La2Ru3CoIn4 (P-4m2)

This crystal was built from La2Ru3CoGa4 (P-4m2; itself a constructed crystal) by replacing Ga by In.

Method
Structure relaxed by r2SCAN in a DFT program. Relaxed separately: the hybrid HSE12s, PBEsol and the machine-learned potential PET-OMat-S.

Computing times, on virtual CPUs of a shared AMD EPYC server
Method | k-points | One run
r2SCAN | 8×8×4 | 2.4 min on 1 CPU
PBEsol | 8×8×4 | 71 s on 1 CPU
r2SCAN (second run) | 8×8×4 | 2.2 min on 4 CPUs
HSE12s | 8×8×4 | 81 s on 12 CPUs
PET-OMat-S | n/a | under 1 s on 1 CPU
One run is the wall time to compute the 10-atom cell from scratch, at fixed geometry with those k-points, plus any analysis of its bands, orbitals and charges, which differs between methods.

A machine-learned potential finds that this structure, once disturbed, distorts and gains at least 207 meV per atom. The properties listed below are for a state with no moment on Co. HSE12s tends to make a metal's bands too wide and its moments too large, so a GGA is often nearer to measurement. HSE12s is a refit of the screened hybrid HSE06, with more exact exchange of half the range. The density of states is a broadened average over interpolated bands, and can be 20% or more from the value at the Fermi level itself.

Properties
Property | Method and value
Formation energy (eV/atom) | r2SCAN gives −0.054, PBEsol gives 0.032, PET-OMat-S gives 0.007
Volume per atom (Å³) | r2SCAN gives 22.04, HSE12s gives 21.99, PBEsol gives 21.44, PET-OMat-S gives 22.60
Density of states at E_F (states/eV per atom) | r2SCAN gives 0.64, HSE12s gives 0.39, PBEsol gives 0.74
Highest phonon at Γ (cm⁻¹) | PBEsol gives 258, PET-OMat-S gives 246

It has no band gap in r2SCAN, and the states at the Fermi level are mainly Ru d and Co d. It has none in HSE12s either.

Stability
At 0 K, r2SCAN finds a vibration that is very soft or unstable.

Structure
data_La2Ru3CoIn4
_symmetry_space_group_name_H-M 'P-4m2'
_symmetry_Int_Tables_number 115
_cell_length_a 4.702
_cell_length_b 4.702
_cell_length_c 9.967
_cell_angle_alpha 90
_cell_angle_beta 90
_cell_angle_gamma 90
loop_
_atom_site_label
_atom_site_fract_x
_atom_site_fract_y
_atom_site_fract_z
Co1 0 0 0
In1 0.5 0 0.3843
In2 0.5 0 0.104
Ru1 0.5 0.5 0
Ru2 0.5 0.5 0.5
Ru3 0 0 0.5
La1 0 0.5 0.2638